Relaxed structures: P42/mnm IrO2(100) on Ia-3 Gd2O3(110)

6 cells of IrO2(100) on 1 of Gd2O3(110), with [02-1] along [1-1-1]; the film is strained by −2.1% and −2.1% in the plane and +2.8% along its normal. The learned potential PET-MAD placed the film on the substrate, for up to three pairs of terminations. DFT then relaxed up to 6 Å on each side of the interface, with the rest of the substrate held and the rest of the film rigid, and the same atoms of each slab alone.

The strained slab of P42/mnm IrO2(100) alone (36 Ir and 72 O atoms), relaxed in r2SCAN+rVV10:
108
Lattice="9.281 0 0 -3.0936 8.7502 0 0 0 26.88" pbc="T T F"
O 5.969 0.101 6.752
O 0.813 1.559 6.752
O 4.938 3.017 6.752
O -0.218 4.476 6.752
O 3.906 5.934 6.752
O -1.25 7.393 6.752
Ir 2.007 0.342 7.662
Ir 6.132 1.801 7.662
Ir 0.976 3.259 7.662
Ir 5.101 4.718 7.662
Ir -0.055 6.176 7.662
Ir 4.069 7.634 7.662
O 7.562 0.665 8.475
O 2.406 2.124 8.475
O 6.531 3.583 8.475
O 1.375 5.041 8.475
O 5.5 6.499 8.475
O 0.344 7.958 8.475
O 5.031 1.408 9.211
O -0.125 2.867 9.21
O 4 4.325 9.21
O -1.156 5.783 9.21
O 2.969 7.242 9.21
O -2.187 8.7 9.211
Ir 8.736 1.078 9.964
Ir 3.581 2.536 9.964
Ir 7.705 3.994 9.964
Ir 2.549 5.452 9.964
Ir 6.674 6.911 9.964
Ir 1.518 8.369 9.964
O 3.241 0.775 10.813
O 7.366 2.233 10.813
O 2.21 3.692 10.813
O 6.335 5.15 10.813
O 1.179 6.608 10.813
O 5.304 8.067 10.813
O 5.824 0.048 11.451
O 0.668 1.506 11.451
O 4.793 2.964 11.451
O -0.363 4.423 11.451
O 3.762 5.881 11.451
O -1.395 7.34 11.451
Ir 2.034 0.348 12.287
Ir 6.159 1.807 12.287
Ir 1.003 3.265 12.287
Ir 5.128 4.723 12.287
Ir -0.028 6.182 12.287
Ir 4.096 7.64 12.287
O 7.518 0.646 13.134
O 2.362 2.105 13.134
O 6.487 3.563 13.134
O 1.331 5.021 13.134
O 5.455 6.48 13.134
O 0.299 7.938 13.134
O 4.937 1.374 13.741
O -0.219 2.833 13.741
O 3.906 4.291 13.741
O -1.25 5.749 13.741
O 2.875 7.208 13.741
O -2.281 8.666 13.741
Ir 8.739 1.074 14.587
Ir 3.583 2.532 14.587
Ir 7.708 3.991 14.587
Ir 2.552 5.449 14.587
Ir 6.676 6.907 14.587
Ir 1.52 8.366 14.587
O 3.26 0.777 15.442
O 7.385 2.235 15.442
O 2.229 3.694 15.442
O 6.353 5.152 15.442
O 1.197 6.611 15.442
O 5.322 8.069 15.442
O 5.832 0.045 16.048
O 0.676 1.503 16.048
O 4.801 2.962 16.048
O -0.355 4.42 16.048
O 3.77 5.878 16.048
O -1.386 7.337 16.048
Ir 2.042 0.345 16.905
Ir 6.167 1.804 16.905
Ir 1.01 3.262 16.905
Ir 5.135 4.721 16.905
Ir -0.021 6.179 16.905
Ir 4.104 7.637 16.905
O 7.576 0.662 17.714
O 2.42 2.121 17.714
O 6.544 3.579 17.714
O 1.388 5.037 17.714
O 5.513 6.496 17.714
O 0.357 7.954 17.714
O 4.953 1.37 18.366
O -0.203 2.829 18.366
O 3.922 4.287 18.366
O -1.234 5.745 18.366
O 2.891 7.204 18.366
O -2.265 8.662 18.366
Ir 8.705 1.053 19.221
Ir 3.549 2.511 19.221
Ir 7.674 3.97 19.221
Ir 2.518 5.428 19.221
Ir 6.642 6.886 19.221
Ir 1.486 8.345 19.221
O 3.56 0.877 20.246
O 7.685 2.335 20.246
O 2.529 3.793 20.246
O 6.654 5.252 20.246
O 1.498 6.71 20.246
O 5.622 8.168 20.246

The interface (40 Gd, 36 Ir and 132 O atoms), relaxed in r2SCAN+rVV10:
208
Lattice="9.281 0 0 -3.0936 8.7502 0 0 0 46.08" pbc="T T F"
O 5.227 0.868 7.032
Gd 1.771 5.185 7.103
O 3.972 5.198 7.15
O 5.501 8.121 7.071
Gd 4.447 2.975 7.298
O -0.416 5.6 7.262
Gd -1.784 7.336 7.302
O 2.098 3.131 7.375
O 6.569 3.303 7.438
Gd 7.387 1.198 7.454
O -0.764 8.646 8.63
Gd 4.451 6.703 8.651
O 2.084 6.516 8.772
O -0.491 2.303 8.923
Gd -1.507 4.33 8.888
Gd 1.518 8.736 8.952
O 6.686 6.398 9.059
Gd 1.705 2.024 9.232
O 6.862 0.111 9.297
O 4.056 2.179 9.299
O 6.68 3.291 10.695
O 4.108 5.671 10.672
Gd -1.333 7.495 10.654
O -0.475 5.331 10.784
Gd 7.919 1.392 10.86
O 2.074 3.516 10.931
Gd 1.743 5.739 10.869
O 0.865 0.794 11.032
O 0.834 7.917 11.017
Gd 4.456 3.443 11.091
O 3.95 8.743 12.38
Gd 7.54 4.512 12.462
O -2.355 6.801 12.475
O 3.833 1.873 12.605
Gd 1.547 2.188 12.7
Gd 4.641 6.563 12.7
O -0.739 2.502 12.794
O 2.355 6.324 12.925
Gd 1.741 8.613 12.938
O 5.331 4.383 13.019
Gd 7.928 0.957 14.357
O 2.238 3.554 14.428
O -0.856 5.189 14.441
O 1.01 0.875 14.523
Gd 4.447 3.007 14.594
Gd -1.741 7.382 14.594
O 5.177 7.485 14.748
O 0.489 7.807 14.666
O 5.699 1.107 14.761
Gd 1.353 5.606 14.832
O 5.448 4.3 16.169
O 8.271 2.14 16.264
Gd 1.353 2.325 16.251
O 2.605 6.7 16.394
Gd 4.641 0 16.489
Gd -1.547 4.375 16.489
O 3.582 2.05 16.583
Gd 4.835 6.426 16.726
O -2.083 6.61 16.714
O 0.739 4.45 16.808
Gd 4.835 3.144 18.146
O 1.01 1.265 18.23
O 0.489 7.643 18.217
O 5.699 0.943 18.312
Gd 7.928 1.368 18.383
Gd 1.741 5.743 18.383
O 7.043 3.562 18.537
O 3.95 5.196 18.549
O 5.177 7.875 18.455
Gd -1.741 7.794 18.621
Gd 4.428 0.139 20.016
O 0.864 4.343 19.979
O 3.822 2.45 20.09
O 6.92 6.264 20.217
Gd 4.64 6.562 20.307
O 2.372 6.897 20.349
Gd 1.523 2.146 20.371
O 8.519 1.896 20.549
Gd -1.339 4.242 20.472
O -0.886 8.697 20.468
O 5.308 0.858 21.963
O 4.178 5.205 22.048
Gd 1.808 5.393 21.976
Gd 4.429 3.005 22.17
O 6.667 3.412 22.161
Gd -1.72 7.465 22.158
O 5.324 7.833 22.275
O 2.152 3.2 22.39
O -0.462 5.583 22.364
Gd 7.474 1.162 22.502
O 2.414 0.39 23.018
O 2.347 6.729 23.633
Gd 1.333 8.689 23.848
O -0.508 2.227 23.854
Gd -1.468 4.231 23.851
Gd 4.509 6.53 23.997
Gd 1.611 2.078 24.244
O 6.178 1.17 24.617
O 6.587 5.926 24.723
O 3.55 1.71 25.144
O 4.521 4.443 25.299
O 1.501 4.071 25.6
O -1.582 8.571 25.572
O 4.635 8.183 25.672
O 7.704 3.816 25.973
O 1.481 8.117 25.984
Ir 6.168 0.447 26.441
Ir 6.175 4.952 26.456
Ir -0.061 0.414 26.554
Ir 3.089 0.509 26.596
Ir -0.001 4.84 26.631
Ir 3.082 4.829 26.552
O 7.662 1.363 27.296
O 1.488 1.455 27.324
O 4.617 5.821 27.317
O 4.66 1.352 27.413
O 1.553 5.728 27.436
O -1.564 5.75 27.422
O 3.025 3.589 28.037
O 6.083 3.616 27.979
O -0.078 7.94 28.047
O 6.16 7.965 28.048
O -0.078 3.588 28.075
O 3.055 7.996 28.051
Ir 1.476 2.661 28.845
Ir 4.588 2.671 28.831
Ir 7.639 2.651 28.795
Ir 1.505 7.047 28.85
Ir 4.583 7.043 28.832
Ir -1.592 7.033 28.866
O -0.085 1.746 29.667
O 3.03 1.758 29.683
O 6.116 1.775 29.692
O -0.046 6.141 29.709
O 3.044 6.148 29.691
O 6.121 6.145 29.694
O 1.479 3.944 30.322
O 7.659 3.943 30.293
O 4.566 3.962 30.297
O -1.615 8.33 30.318
O 1.474 8.336 30.312
O 4.57 8.325 30.315
Ir 6.117 4.845 31.15
Ir -0.073 0.474 31.152
Ir 3.022 0.474 31.157
Ir 6.117 0.475 31.156
Ir -0.07 4.839 31.156
Ir 3.025 4.849 31.154
O 1.475 1.364 32.003
O 4.569 1.364 32.003
O 7.662 1.364 32.003
O -1.619 5.739 32.003
O 1.475 5.739 32.003
O 4.569 5.739 32.003
O -0.072 3.548 32.61
O 3.022 3.548 32.61
O 6.115 3.548 32.61
O -0.072 7.923 32.61
O 3.022 7.923 32.61
O 6.115 7.923 32.61
Ir 1.471 2.657 33.456
Ir 4.565 2.657 33.456
Ir 7.659 2.657 33.456
Ir -1.623 7.032 33.456
Ir 1.471 7.032 33.456
Ir 4.565 7.032 33.456
O -0.076 1.768 34.311
O 3.018 1.768 34.311
O 6.111 1.768 34.311
O -0.076 6.143 34.311
O 3.018 6.143 34.311
O 6.111 6.143 34.311
O 1.47 3.949 34.917
O 4.564 3.949 34.917
O 7.657 3.949 34.917
O -1.624 8.324 34.917
O 1.47 8.324 34.917
O 4.564 8.324 34.917
Ir -0.077 0.475 35.774
Ir 3.017 0.475 35.774
Ir 6.111 0.475 35.774
Ir -0.077 4.851 35.774
Ir 3.017 4.851 35.774
Ir 6.111 4.851 35.774
O 1.471 1.423 36.582
O 4.565 1.423 36.582
O 7.658 1.423 36.582
O -1.623 5.798 36.582
O 1.471 5.798 36.582
O 4.565 5.798 36.582
O -0.081 3.562 37.234
O 3.013 3.562 37.234
O 6.106 3.562 37.234
O -0.081 7.937 37.234
O 3.013 7.937 37.234
O 6.106 7.937 37.234
Ir 1.463 2.618 38.09
Ir 4.556 2.618 38.09
Ir 7.65 2.618 38.09
Ir -1.631 6.993 38.09
Ir 1.463 6.993 38.09
Ir 4.556 6.993 38.09
O -0.082 2.084 39.115
O 3.012 2.084 39.115
O 6.105 2.084 39.115
O -0.082 6.459 39.115
O 3.012 6.459 39.115
O 6.105 6.459 39.115
